Relaxed structures from a DFT study of the etch step (*O)Si(OH)3 + H2O(g) + H2O(g) → *OH + H2O(g) + Si(OH)4(g) (H2O breaking the last Si-O back bond, with a second H2O as the proton's relay; once the site has reacted with 2 H2O) on α-cristobalite SiO2(101) with 4.9 single silanols per nm²

They can include metastable forms and reference structures, such as a clean host or a free molecule. Learned potentials proposed many of the starting structures, and made any amorphous part.

A slab (H24O68Si32), relaxed in r2SCAN+rVV10 with the first 40 atoms held:
124
Lattice="12.8567 0 0 -2.0524 12.6918 0 0 0 25" pbc="T T F"
H 7.08 2.814 6
H 3.353 5.987 6
H -0.375 9.16 6
H 8.755 12.333 6
H 1.73 0.184 6.474
H 10.859 3.357 6.474
H 7.132 6.53 6.474
H 3.405 9.703 6.474
O 5.86 1.102 7.332
O 2.133 4.275 7.332
O 11.262 7.448 7.332
O 7.535 10.621 7.332
Si 6.589 2.542 7.355
Si 2.862 5.715 7.355
Si -0.866 8.888 7.355
Si 8.264 12.061 7.355
Si 2.254 0.295 7.843
O 9.267 0.518 7.774
Si 11.383 3.467 7.843
O 5.539 3.691 7.774
Si 7.656 6.64 7.843
O 1.812 6.864 7.774
Si 3.929 9.813 7.843
O 10.941 10.037 7.774
O 0 2.816 7.898
O 9.129 5.989 7.898
O 5.402 9.162 7.898
O 1.675 12.335 7.898
Si 5.232 0.017 8.345
O 2.383 1.84 8.29
Si 1.505 3.19 8.345
O 11.512 5.013 8.29
Si 10.634 6.363 8.345
O 7.785 8.186 8.29
Si 6.907 9.536 8.345
O 4.058 11.358 8.29
O 7.806 2.577 8.414
O 4.078 5.75 8.414
O 0.351 8.923 8.414
O 9.481 12.096 8.414
Si 9.111 1.718 8.846
Si 5.377 4.894 8.846
Si 10.773 11.239 8.844
O 10.405 2.684 8.863
O 6.682 5.844 8.866
Si 1.65 8.062 8.852
O 2.95 9.022 8.864
O -0.772 12.185 8.865
O 1.541 3.911 9.78
O 10.662 7.002 9.827
O 6.947 10.167 9.826
O 5.212 0.571 9.883
O 8.969 1.12 10.336
O 5.19 4.3 10.34
O 1.473 7.45 10.336
O 10.503 10.669 10.326
O 0.321 2.144 11.216
Si 0.927 3.641 11.236
O 5.518 8.475 11.244
O 9.23 5.362 11.279
Si 10.019 6.777 11.283
Si 6.281 9.902 11.269
Si 4.545 0.453 11.357
O 1.68 11.751 11.489
O 3.535 1.711 11.587
O -0.188 4.753 11.596
O 9.012 7.98 11.637
O 5.196 11.049 11.635
Si 9.564 1.344 11.826
Si 11.089 10.827 11.821
Si 5.721 4.507 11.85
Si 1.972 7.648 11.866
O -0.336 10.091 11.879
H 5.587 11.92 11.859
O 11.068 0.786 11.957
O 7.188 3.865 12.067
O 3.447 7.036 12.092
O 9.618 2.918 12.201
O 5.85 6.063 12.242
O 2.078 9.221 12.218
O -1.519 12.377 12.215
Si 12.603 1.095 12.314
O 2.112 3.808 12.321
Si 8.728 4.25 12.338
O 11.181 6.778 12.408
Si 4.986 7.429 12.367
O 7.448 9.943 12.386
Si 1.136 10.522 12.388
O 5.642 0.56 12.546
Si 3.343 2.849 12.735
Si -0.366 5.889 12.744
O 8.616 0.465 12.783
O 0.925 6.857 12.817
Si 8.777 9.123 12.766
O 10.055 10.111 12.839
O 4.704 3.74 12.86
H 4.614 10.93 13.323
H 8.202 0.817 13.605
O -0.08 1.758 13.79
O 5.15 8.071 13.847
O 8.861 4.822 13.87
O 1.088 10.932 13.962
Si 5.856 0.125 14.111
H 0.831 1.793 14.125
O 2.898 2.249 14.168
H 9.763 4.849 14.22
O -0.724 5.179 14.167
H 6.049 8.223 14.166
O 8.43 8.454 14.208
O 4.254 11.256 14.171
H -0.296 4.339 14.362
H 9.008 7.767 14.548
H 3.486 1.58 14.592
H 1.52 10.26 14.564
H 5.82 3.881 14.707
H 1.783 12.268 14.7
O 7 1.068 14.759
H 7.327 4.132 14.913
O 4.468 0.292 14.959
H 6.818 2.024 14.976
H 3.39 9.703 15.028
O 6.573 3.625 15.256
O 2.563 9.282 15.321
H 2.619 9.224 16.278

A slab (H24O68Si32), relaxed in r2SCAN+rVV10 with the first 40 atoms held:
124
Lattice="12.8567 0 0 -2.0524 12.6918 0 0 0 25" pbc="T T F"
H 7.08 2.814 6
H 3.353 5.987 6
H -0.375 9.16 6
H 8.755 12.333 6
H 1.73 0.184 6.474
H 10.859 3.357 6.474
H 7.132 6.53 6.474
H 3.405 9.703 6.474
O 5.86 1.102 7.332
O 2.133 4.275 7.332
O 11.262 7.448 7.332
O 7.535 10.621 7.332
Si 6.589 2.542 7.355
Si 2.862 5.715 7.355
Si -0.866 8.888 7.355
Si 8.264 12.061 7.355
Si 2.254 0.295 7.843
O 9.267 0.518 7.774
Si 11.383 3.467 7.843
O 5.539 3.691 7.774
Si 7.656 6.64 7.843
O 1.812 6.864 7.774
Si 3.929 9.813 7.843
O 10.941 10.037 7.774
O 0 2.816 7.898
O 9.129 5.989 7.898
O 5.402 9.162 7.898
O 1.675 12.335 7.898
Si 5.232 0.017 8.345
O 2.383 1.84 8.29
Si 1.505 3.19 8.345
O 11.512 5.013 8.29
Si 10.634 6.363 8.345
O 7.785 8.186 8.29
Si 6.907 9.536 8.345
O 4.058 11.358 8.29
O 7.806 2.577 8.414
O 4.078 5.75 8.414
O 0.351 8.923 8.414
O 9.481 12.096 8.414
Si 9.11 1.719 8.846
Si 5.378 4.892 8.846
Si 1.65 8.06 8.846
Si 10.779 11.24 8.848
O 10.405 2.684 8.862
O 6.678 5.85 8.864
O 2.949 9.021 8.866
O -0.772 12.19 8.863
O 1.53 3.929 9.768
O 10.655 7.011 9.824
O 6.916 10.153 9.836
O 5.197 0.59 9.878
O 8.966 1.116 10.332
O 5.21 4.276 10.329
O 1.46 7.423 10.319
O 10.569 10.675 10.344
O 0.257 2.185 11.189
Si 0.883 3.673 11.21
Si 4.509 0.479 11.343
O 9.182 5.416 11.283
Si 9.995 6.816 11.279
O 5.468 8.519 11.317
Si 6.254 9.937 11.292
O 1.695 11.743 11.463
O 3.449 1.701 11.565
O -0.225 4.798 11.552
O 9.017 8.048 11.617
O 5.188 11.098 11.664
Si 9.544 1.377 11.824
Si 1.958 7.625 11.843
Si 5.717 4.488 11.85
Si -1.757 10.879 11.858
H 5.585 11.964 11.901
O 11.038 0.796 11.983
O -0.328 10.155 12.044
O 9.629 2.961 12.145
O 7.186 3.865 12.097
O 3.422 6.991 12.091
O 5.841 6.06 12.19
O 2.095 9.203 12.155
O -1.527 12.438 12.22
Si 12.57 1.144 12.311
O 2.064 3.839 12.296
Si 8.724 4.279 12.338
O 11.158 6.812 12.407
Si 4.959 7.399 12.365
O 7.424 9.965 12.404
Si 1.198 10.522 12.398
O 5.576 0.641 12.549
Si 3.293 2.867 12.694
Si -0.397 5.907 12.726
O 8.574 0.54 12.795
O 4.658 3.732 12.81
O 0.902 6.87 12.813
Si 8.773 9.167 12.768
O 10.032 10.177 12.847
H 4.545 11.029 13.418
H 8.142 0.933 13.594
O -0.099 1.838 13.772
O 8.908 4.832 13.867
O 5.08 7.924 13.906
O 1.33 10.881 13.991
Si 5.815 0.275 14.128
H 0.815 1.88 14.101
O 2.828 2.322 14.147
O -0.748 5.167 14.134
H 9.822 4.889 14.183
H 5.939 8.253 14.201
O 8.443 8.486 14.205
O 4.139 11.387 14.228
H -0.374 4.291 14.285
H 2.183 10.579 14.343
H 3.444 1.712 14.618
H 9.101 7.933 14.63
O 6.968 1.232 14.711
H 1.763 12.451 14.859
O 4.451 0.482 15.018
H 6.818 2.19 15.008
H 7.537 4.163 15.04
H 3.919 5.004 15.025
H 4.751 6.292 15.061
O 6.819 3.675 15.47
H 6.043 4.273 15.462
O 4.665 5.417 15.47

A slab (H20O66Si32), relaxed in r2SCAN+rVV10 with the first 40 atoms held:
118
Lattice="12.8567 0 0 -2.0524 12.6918 0 0 0 25" pbc="T T F"
H 7.08 2.814 6
H 3.353 5.987 6
H -0.375 9.16 6
H 8.755 12.333 6
H 1.73 0.184 6.474
H 10.859 3.357 6.474
H 7.132 6.53 6.474
H 3.405 9.703 6.474
O 5.86 1.102 7.332
O 2.133 4.275 7.332
O 11.262 7.448 7.332
O 7.535 10.621 7.332
Si 6.589 2.542 7.355
Si 2.862 5.715 7.355
Si -0.866 8.888 7.355
Si 8.264 12.061 7.355
Si 2.254 0.295 7.843
O 9.267 0.518 7.774
Si 11.383 3.467 7.843
O 5.539 3.691 7.774
Si 7.656 6.64 7.843
O 1.812 6.864 7.774
Si 3.929 9.813 7.843
O 10.941 10.037 7.774
O 0 2.816 7.898
O 9.129 5.989 7.898
O 5.402 9.162 7.898
O 1.675 12.335 7.898
Si 5.232 0.017 8.345
O 2.383 1.84 8.29
Si 1.505 3.19 8.345
O 11.512 5.013 8.29
Si 10.634 6.363 8.345
O 7.785 8.186 8.29
Si 6.907 9.536 8.345
O 4.058 11.358 8.29
O 7.806 2.577 8.414
O 4.078 5.75 8.414
O 0.351 8.923 8.414
O 9.481 12.096 8.414
Si 9.111 1.72 8.846
Si 1.648 8.061 8.846
Si 10.775 11.238 8.847
O 10.407 2.682 8.863
Si 5.379 4.892 8.854
O 6.68 5.848 8.863
O 2.948 9.022 8.866
O -0.771 12.186 8.865
O 1.538 3.921 9.773
O 10.673 7.013 9.819
O 6.928 10.162 9.831
O 5.199 0.573 9.882
O 8.964 1.137 10.343
O 1.443 7.447 10.325
O 10.529 10.67 10.335
O 5.222 4.298 10.352
O 0.335 2.141 11.209
Si 0.921 3.646 11.225
O 9.201 5.369 11.225
Si 4.522 0.463 11.349
Si 10.005 6.776 11.261
O 5.504 8.474 11.261
Si 6.269 9.902 11.284
O 1.679 11.744 11.494
O 3.492 1.7 11.581
O -0.208 4.745 11.58
O 9.004 7.986 11.604
O 5.184 11.044 11.668
Si 9.568 1.385 11.826
Si 1.952 7.619 11.848
Si 11.074 10.833 11.846
Si 5.725 4.501 11.879
H 5.559 11.924 11.862
O 11.066 0.811 11.952
O 3.426 7.006 12.048
O -0.344 10.105 11.957
O 7.197 3.881 12.138
O 9.627 2.956 12.203
O 2.064 9.189 12.228
O -1.538 12.383 12.242
Si 12.6 1.111 12.317
O 2.11 3.836 12.3
O 5.829 6.062 12.257
Si 8.743 4.297 12.351
O 11.162 6.766 12.393
Si 4.955 7.419 12.366
O 7.442 9.937 12.395
Si 1.155 10.509 12.383
O 5.623 0.584 12.529
Si 3.321 2.856 12.722
Si -0.39 5.874 12.733
O 8.618 0.523 12.805
O 0.905 6.842 12.811
Si 8.766 9.097 12.764
O 10.03 10.107 12.843
O 4.704 3.696 12.85
H 4.752 11.05 13.544
H 8.24 0.939 13.603
O -0.084 1.796 13.783
O 8.954 4.941 13.833
O 5.035 8.056 13.852
O 1.206 10.937 13.973
Si 5.872 0.278 14.112
H 0.831 1.847 14.109
O 2.829 2.262 14.144
H 9.862 4.921 14.168
O -0.741 5.158 14.153
H 5.903 8.241 14.227
O 8.46 8.374 14.185
H -0.346 4.297 14.327
H 8.796 7.483 14.322
O 4.431 11.502 14.341
H 6.663 2.334 14.55
H 3.432 1.632 14.601
H 1.495 10.227 14.554
O 6.911 1.412 14.677
H 1.849 12.342 14.777
O 4.488 0.411 14.973

A slab (H18O63Si31), relaxed in r2SCAN+rVV10 with the first 40 atoms held:
112
Lattice="12.8567 0 0 -2.0524 12.6918 0 0 0 25" pbc="T T F"
H 7.08 2.814 6
H 3.353 5.987 6
H -0.375 9.16 6
H 8.755 12.333 6
H 1.73 0.184 6.474
H 10.859 3.357 6.474
H 7.132 6.53 6.474
H 3.405 9.703 6.474
O 5.86 1.102 7.332
O 2.133 4.275 7.332
O 11.262 7.448 7.332
O 7.535 10.621 7.332
Si 6.589 2.542 7.355
Si 2.862 5.715 7.355
Si -0.866 8.888 7.355
Si 8.264 12.061 7.355
Si 2.254 0.295 7.843
O 9.267 0.518 7.774
Si 11.383 3.467 7.843
O 5.539 3.691 7.774
Si 7.656 6.64 7.843
O 1.812 6.864 7.774
Si 3.929 9.813 7.843
O 10.941 10.037 7.774
O 0 2.816 7.898
O 9.129 5.989 7.898
O 5.402 9.162 7.898
O 1.675 12.335 7.898
Si 5.232 0.017 8.345
O 2.383 1.84 8.29
Si 1.505 3.19 8.345
O 11.512 5.013 8.29
Si 10.634 6.363 8.345
O 7.785 8.186 8.29
Si 6.907 9.536 8.345
O 4.058 11.358 8.29
O 7.806 2.577 8.414
O 4.078 5.75 8.414
O 0.351 8.923 8.414
O 9.481 12.096 8.414
Si 9.106 1.718 8.854
O 10.407 2.671 8.861
Si 5.378 4.892 8.851
O 6.677 5.85 8.86
Si 1.65 8.065 8.855
O 2.952 9.022 8.862
Si 10.776 11.238 8.851
O -0.773 12.188 8.863
O 5.261 0.614 9.849
O 1.536 3.859 9.81
O 10.666 7.046 9.804
O 6.942 10.147 9.833
O 5.202 4.295 10.341
O 10.535 10.686 10.347
O 8.922 1.128 10.358
O 1.458 7.506 10.36
H 5.525 12.065 10.982
O 0.069 2.24 11.239
O 9.015 5.58 11.203
Si 9.939 6.904 11.23
Si 4.549 0.46 11.292
Si 0.854 3.655 11.251
Si 6.213 10.005 11.267
O 1.651 11.769 11.31
O 5.369 8.632 11.354
O 5.195 11.268 11.422
O 3.584 1.733 11.538
O 9.009 8.182 11.532
O -0.164 4.871 11.552
Si 9.427 1.555 11.862
O 9.619 3.161 11.935
Si 5.666 4.57 11.87
Si 1.894 7.736 11.905
Si 11.01 10.932 11.874
O -0.4 10.249 12.081
O 10.856 0.888 12.193
O 7.139 3.963 12.153
O 5.758 6.151 12.16
O 3.355 7.122 12.188
O -1.683 12.502 12.207
Si 8.682 4.427 12.292
O 1.982 9.308 12.276
Si 12.423 1.201 12.383
O 2.011 3.686 12.383
O 11.081 6.82 12.375
Si 4.905 7.5 12.427
O 7.355 10.052 12.408
Si 1.128 10.673 12.378
O 5.647 0.491 12.498
H 4.128 12.37 12.535
Si 3.337 2.821 12.717
Si -0.444 5.965 12.715
Si 8.696 9.218 12.74
O 4.61 3.812 12.836
O 0.812 6.974 12.841
O 8.374 1.005 12.945
H 7.438 1.233 12.85
O 9.945 10.239 12.874
O -0.142 1.86 13.845
O 8.971 4.987 13.79
O 1.31 11.38 13.837
O 5.115 8.03 13.938
H 0.779 1.826 14.142
O 2.981 2.061 14.114
H 9.894 4.962 14.084
O -0.81 5.209 14.113
O 8.362 8.419 14.116
H 6.021 8.191 14.232
H 3.468 1.253 14.312
H -0.398 4.355 14.287
H 8.794 7.575 14.28
H 1.195 10.832 14.616

A slab (H18O63Si31), relaxed in r2SCAN+rVV10 with the first 40 atoms held:
112
Lattice="12.8567 0 0 -2.0524 12.6918 0 0 0 25" pbc="T T F"
H 7.08 2.814 6
H 3.353 5.987 6
H -0.375 9.16 6
H 8.755 12.333 6
H 1.73 0.184 6.474
H 10.859 3.357 6.474
H 7.132 6.53 6.474
H 3.405 9.703 6.474
O 5.86 1.102 7.332
O 2.133 4.275 7.332
O 11.262 7.448 7.332
O 7.535 10.621 7.332
Si 6.589 2.542 7.355
Si 2.862 5.715 7.355
Si -0.866 8.888 7.355
Si 8.264 12.061 7.355
Si 2.254 0.295 7.843
O 9.267 0.518 7.774
Si 11.383 3.467 7.843
O 5.539 3.691 7.774
Si 7.656 6.64 7.843
O 1.812 6.864 7.774
Si 3.929 9.813 7.843
O 10.941 10.037 7.774
O 0 2.816 7.898
O 9.129 5.989 7.898
O 5.402 9.162 7.898
O 1.675 12.335 7.898
Si 5.232 0.017 8.345
O 2.383 1.84 8.29
Si 1.505 3.19 8.345
O 11.512 5.013 8.29
Si 10.634 6.363 8.345
O 7.785 8.186 8.29
Si 6.907 9.536 8.345
O 4.058 11.358 8.29
O 7.806 2.577 8.414
O 4.078 5.75 8.414
O 0.351 8.923 8.414
O 9.481 12.096 8.414
Si 9.106 1.718 8.854
O 10.407 2.672 8.862
Si 5.378 4.892 8.851
O 6.677 5.85 8.86
Si 1.65 8.065 8.854
O 2.952 9.021 8.863
Si 10.776 11.238 8.851
O -0.773 12.188 8.863
O 5.26 0.611 9.85
O 1.535 3.859 9.81
O 10.667 7.047 9.804
O 6.943 10.146 9.834
O 5.2 4.298 10.342
O 10.537 10.686 10.348
O 8.922 1.13 10.359
O 1.455 7.503 10.357
H 5.519 12.054 10.995
O 0.078 2.228 11.236
O 9.023 5.568 11.195
Si 9.941 6.896 11.229
Si 4.548 0.451 11.293
Si 0.856 3.646 11.251
O 5.377 8.617 11.348
Si 6.214 9.994 11.268
O 1.653 11.758 11.308
O 5.191 11.252 11.428
O 3.581 1.721 11.543
O 9.005 8.168 11.535
O -0.168 4.857 11.557
Si 9.429 1.548 11.864
Si 5.668 4.563 11.872
Si 1.895 7.726 11.902
Si 11.012 10.925 11.876
O 9.622 3.153 11.951
O 7.142 3.956 12.148
O -0.399 10.242 12.082
O 10.86 0.88 12.188
O 5.761 6.142 12.175
O 3.356 7.11 12.177
O -1.68 12.494 12.217
Si 8.683 4.423 12.29
O 1.983 9.297 12.279
Si 12.426 1.193 12.383
O 2.014 3.682 12.382
O 11.084 6.813 12.373
Si 4.905 7.492 12.424
O 7.355 10.041 12.41
Si 1.131 10.663 12.378
O 5.646 0.481 12.499
H 4.124 12.357 12.54
Si 3.338 2.813 12.718
Si -0.445 5.955 12.716
Si 8.697 9.207 12.742
O 4.614 3.8 12.836
O 0.816 6.961 12.839
O 8.377 0.988 12.944
H 7.442 1.219 12.852
O 9.945 10.228 12.872
O -0.144 1.86 13.841
O 8.965 4.998 13.785
O 1.315 11.369 13.836
O 5.1 8.033 13.934
H 0.775 1.824 14.144
O 2.98 2.059 14.117
H 9.885 4.967 14.086
O -0.811 5.205 14.116
O 8.37 8.409 14.121
H 6.001 8.202 14.235
H 3.465 1.251 14.317
H -0.405 4.348 14.288
H 8.777 7.549 14.265
H 1.245 10.812 14.614

A slab (H18O63Si31), relaxed in r2SCAN+rVV10 with the first 40 atoms held:
112
Lattice="12.8567 0 0 -2.0524 12.6918 0 0 0 25" pbc="T T F"
H 7.08 2.814 6
H 3.353 5.987 6
H -0.375 9.16 6
H 8.755 12.333 6
H 1.73 0.184 6.474
H 10.859 3.357 6.474
H 7.132 6.53 6.474
H 3.405 9.703 6.474
O 5.86 1.102 7.332
O 2.133 4.275 7.332
O 11.262 7.448 7.332
O 7.535 10.621 7.332
Si 6.589 2.542 7.355
Si 2.862 5.715 7.355
Si -0.866 8.888 7.355
Si 8.264 12.061 7.355
Si 2.254 0.295 7.843
O 9.267 0.518 7.774
Si 11.383 3.467 7.843
O 5.539 3.691 7.774
Si 7.656 6.64 7.843
O 1.812 6.864 7.774
Si 3.929 9.813 7.843
O 10.941 10.037 7.774
O 0 2.816 7.898
O 9.129 5.989 7.898
O 5.402 9.162 7.898
O 1.675 12.335 7.898
Si 5.232 0.017 8.345
O 2.383 1.84 8.29
Si 1.505 3.19 8.345
O 11.512 5.013 8.29
Si 10.634 6.363 8.345
O 7.785 8.186 8.29
Si 6.907 9.536 8.345
O 4.058 11.358 8.29
O 7.806 2.577 8.414
O 4.078 5.75 8.414
O 0.351 8.923 8.414
O 9.481 12.096 8.414
Si 9.108 1.721 8.845
Si 5.379 4.892 8.849
Si 10.775 11.238 8.847
O 10.408 2.679 8.862
O 6.68 5.849 8.864
Si 1.649 8.065 8.856
O 2.954 9.02 8.866
O -0.772 12.186 8.866
O 5.273 0.626 9.845
O 1.53 3.811 9.835
O 10.665 6.997 9.825
O 6.906 10.154 9.838
O 8.932 1.142 10.336
O 5.196 4.297 10.338
O 10.515 10.669 10.333
O 1.453 7.507 10.359
O 0.091 2.108 11.232
O 9.206 5.31 11.213
Si 4.578 0.436 11.288
Si 0.857 3.535 11.271
Si 9.994 6.725 11.261
O 5.534 8.41 11.278
Si 6.28 9.844 11.29
O 1.813 11.67 11.33
O 3.448 1.595 11.49
O -0.165 4.737 11.611
O 8.972 7.922 11.606
O 5.233 11.038 11.673
Si 11.069 10.815 11.843
Si 9.424 1.349 11.863
Si 5.683 4.461 11.872
Si 1.934 7.677 11.899
O -0.313 10.173 11.917
O 10.883 0.689 12.078
O 7.161 3.853 12.099
O 3.405 7.047 12.098
H 4.41 10.794 12.107
O 9.568 2.909 12.254
O 5.777 6.008 12.305
O 2.051 9.236 12.328
O -1.639 12.371 12.279
Si 12.424 1.057 12.357
O 1.996 3.539 12.427
Si 8.701 4.267 12.353
O 11.149 6.73 12.392
Si 4.949 7.388 12.405
O 7.467 9.925 12.381
Si 1.179 10.598 12.374
O 5.579 0.593 12.542
H 6.525 0.816 12.508
H 6.049 12.415 12.581
Si 3.34 2.679 12.693
O 8.317 0.646 12.819
O 4.631 3.644 12.791
Si -0.386 5.87 12.751
O 0.886 6.866 12.828
Si 8.772 9.047 12.756
O 10.061 10.023 12.829
O -0.25 1.743 13.826
O 8.895 4.963 13.815
O 5.084 8.054 13.872
O 1.226 11.181 13.883
H 1.024 12.113 14.012
O 3.107 1.909 14.12
H 9.789 4.908 14.181
O -0.731 5.158 14.174
H 5.969 8.188 14.23
O 8.435 8.34 14.179
H 0.602 1.614 14.257
H -0.343 4.293 14.34
H 8.75 7.44 14.315
H 3.893 1.787 14.659

A slab (H18O63Si31), relaxed in r2SCAN+rVV10 with the first 40 atoms held:
112
Lattice="12.8567 0 0 -2.0524 12.6918 0 0 0 25" pbc="T T F"
H 7.08 2.814 6
H 3.353 5.987 6
H -0.375 9.16 6
H 8.755 12.333 6
H 1.73 0.184 6.474
H 10.859 3.357 6.474
H 7.132 6.53 6.474
H 3.405 9.703 6.474
O 5.86 1.102 7.332
O 2.133 4.275 7.332
O 11.262 7.448 7.332
O 7.535 10.621 7.332
Si 6.589 2.542 7.355
Si 2.862 5.715 7.355
Si -0.866 8.888 7.355
Si 8.264 12.061 7.355
Si 2.254 0.294 7.843
O 9.266 0.518 7.774
Si 11.383 3.467 7.843
O 5.539 3.691 7.774
Si 7.656 6.64 7.843
O 1.812 6.864 7.774
Si 3.929 9.813 7.843
O 10.942 10.037 7.774
O 0 2.816 7.898
O 9.129 5.989 7.898
O 5.402 9.162 7.898
O 1.675 12.335 7.898
Si 5.232 0.017 8.345
O 2.383 1.84 8.29
Si 1.505 3.19 8.345
O 11.512 5.013 8.29
Si 10.634 6.363 8.345
O 7.785 8.186 8.29
Si 6.907 9.536 8.345
O 4.058 11.358 8.29
O 7.806 2.577 8.414
O 4.078 5.75 8.414
O 0.351 8.923 8.414
O 9.48 12.096 8.414
Si 9.111 1.723 8.847
Si 10.775 11.237 8.85
O 10.408 2.681 8.861
Si 5.379 4.892 8.851
O 6.679 5.848 8.862
Si 1.649 8.065 8.853
O 2.951 9.021 8.865
O -0.774 12.188 8.865
O 5.251 0.619 9.847
O 1.524 3.835 9.822
O 10.679 7.026 9.811
O 6.904 10.149 9.839
O 5.2 4.297 10.342
O 10.53 10.667 10.34
O 8.962 1.163 10.353
O 1.448 7.492 10.35
O 9.103 5.449 11.185
Si 9.966 6.817 11.234
Si 4.529 0.434 11.275
O 0.081 2.176 11.255
Si 0.849 3.602 11.263
O 5.415 8.553 11.308
Si 6.234 9.949 11.299
O 1.667 11.721 11.284
O 3.544 1.694 11.516
O 8.99 8.053 11.55
O -0.18 4.803 11.582
O 5.241 11.175 11.675
Si 9.441 1.479 11.869
Si 5.665 4.533 11.876
Si 1.908 7.694 11.89
Si 11.026 10.866 11.866
O -0.375 10.194 12.039
H 5.736 11.956 11.998
O 9.594 3.064 12.136
O 7.142 3.921 12.146
O 3.371 7.073 12.141
O 10.866 0.809 12.201
O 5.769 6.103 12.214
O -1.675 12.431 12.236
Si 8.68 4.38 12.327
O 2.005 9.262 12.279
Si 12.435 1.132 12.397
O 2.007 3.648 12.396
O 11.105 6.774 12.383
Si 4.914 7.464 12.406
O 7.415 9.966 12.405
Si 1.146 10.624 12.353
O 5.582 0.472 12.526
Si 3.33 2.772 12.711
Si -0.425 5.918 12.733
H 3.938 12.294 12.662
O 8.343 0.782 12.848
H 7.438 1.133 12.81
O 4.614 3.749 12.825
O 0.841 6.919 12.832
Si 8.734 9.111 12.75
O 9.993 10.123 12.862
O 8.921 5.046 13.796
O 1.317 11.337 13.811
O -0.142 1.79 13.86
O 5.081 8.038 13.908
O 2.986 2.002 14.106
H 9.829 4.998 14.128
O -0.786 5.195 14.148
O 8.423 8.331 14.141
H 0.779 1.763 14.157
H 8.719 7.417 14.226
H 5.976 8.209 14.225
H 3.466 1.186 14.283
H -0.366 4.352 14.345
H 1.253 10.775 14.586

A slab (H18O63Si31), relaxed in r2SCAN+rVV10 with the first 40 atoms held:
112
Lattice="12.8567 0 0 -2.0524 12.6918 0 0 0 25" pbc="T T F"
H 7.08 2.814 6
H 3.353 5.987 6
H -0.375 9.16 6
H 8.755 12.333 6
H 1.73 0.184 6.474
H 10.859 3.357 6.474
H 7.132 6.53 6.474
H 3.405 9.703 6.474
O 5.86 1.102 7.332
O 2.133 4.275 7.332
O 11.262 7.448 7.332
O 7.535 10.621 7.332
Si 6.589 2.542 7.355
Si 2.862 5.715 7.355
Si -0.866 8.888 7.355
Si 8.264 12.061 7.355
Si 2.254 0.295 7.843
O 9.267 0.518 7.774
Si 11.383 3.467 7.843
O 5.539 3.691 7.774
Si 7.656 6.64 7.843
O 1.812 6.864 7.774
Si 3.929 9.813 7.843
O 10.941 10.037 7.774
O 0 2.816 7.898
O 9.129 5.989 7.898
O 5.402 9.162 7.898
O 1.675 12.335 7.898
Si 5.232 0.017 8.345
O 2.383 1.84 8.29
Si 1.505 3.19 8.345
O 11.512 5.013 8.29
Si 10.634 6.363 8.345
O 7.785 8.186 8.29
Si 6.907 9.536 8.345
O 4.058 11.358 8.29
O 7.806 2.577 8.414
O 4.078 5.75 8.414
O 0.351 8.923 8.414
O 9.481 12.096 8.414
Si 9.109 1.723 8.841
Si 10.777 11.237 8.847
O 10.408 2.679 8.864
Si 5.378 4.892 8.851
O 6.681 5.845 8.862
Si 1.651 8.066 8.854
O 2.953 9.02 8.863
O -0.775 12.189 8.865
O 5.265 0.627 9.846
O 1.515 3.844 9.819
O 10.656 7.016 9.819
O 6.919 10.154 9.831
O 8.951 1.149 10.348
O 5.198 4.293 10.339
O 10.538 10.656 10.332
O 1.453 7.505 10.356
O 9.111 5.433 11.224
Si 4.528 0.481 11.275
O 0.057 2.198 11.252
Si 0.837 3.62 11.259
Si 9.954 6.816 11.251
O 5.523 8.451 11.273
Si 6.219 9.914 11.272
O 1.702 11.751 11.335
O 3.433 1.68 11.435
O -0.19 4.826 11.572
O 8.971 8.05 11.572
O 5.084 11.013 11.587
Si 9.463 1.447 11.846
Si 5.651 4.488 11.882
Si 1.921 7.713 11.895
Si 11.049 10.867 11.851
H 5.398 11.856 11.938
O -0.351 10.205 12.03
O 7.135 3.885 12.138
O 3.387 7.092 12.132
O 10.886 0.796 12.215
O 9.578 3.022 12.158
O -1.652 12.437 12.2
Si 8.666 4.348 12.344
O 5.75 6.043 12.275
O 2.014 9.273 12.302
Si 12.461 1.132 12.39
O 1.986 3.656 12.399
O 11.103 6.793 12.392
Si 4.941 7.437 12.402
O 7.401 10.019 12.384
Si 1.169 10.644 12.378
O 5.512 0.651 12.546
H 6.445 0.897 12.504
Si 3.291 2.73 12.667
Si -0.421 5.939 12.728
Si 8.716 9.152 12.735
O 8.304 0.713 12.758
O 4.594 3.68 12.8
O 0.852 6.928 12.831
O 9.995 10.142 12.843
H 8.541 0.458 13.653
O 8.903 4.978 13.827
O 1.28 11.342 13.849
O -0.113 1.76 13.863
O 5.113 8.061 13.885
H 0.818 1.749 14.137
O 2.934 1.94 14.051
H 9.822 4.974 14.134
O -0.78 5.211 14.143
O 8.378 8.413 14.146
H 3.414 1.119 14.217
H 6.013 8.234 14.187
H 8.736 7.532 14.293
H -0.313 4.398 14.36
H 1.204 10.772 14.616
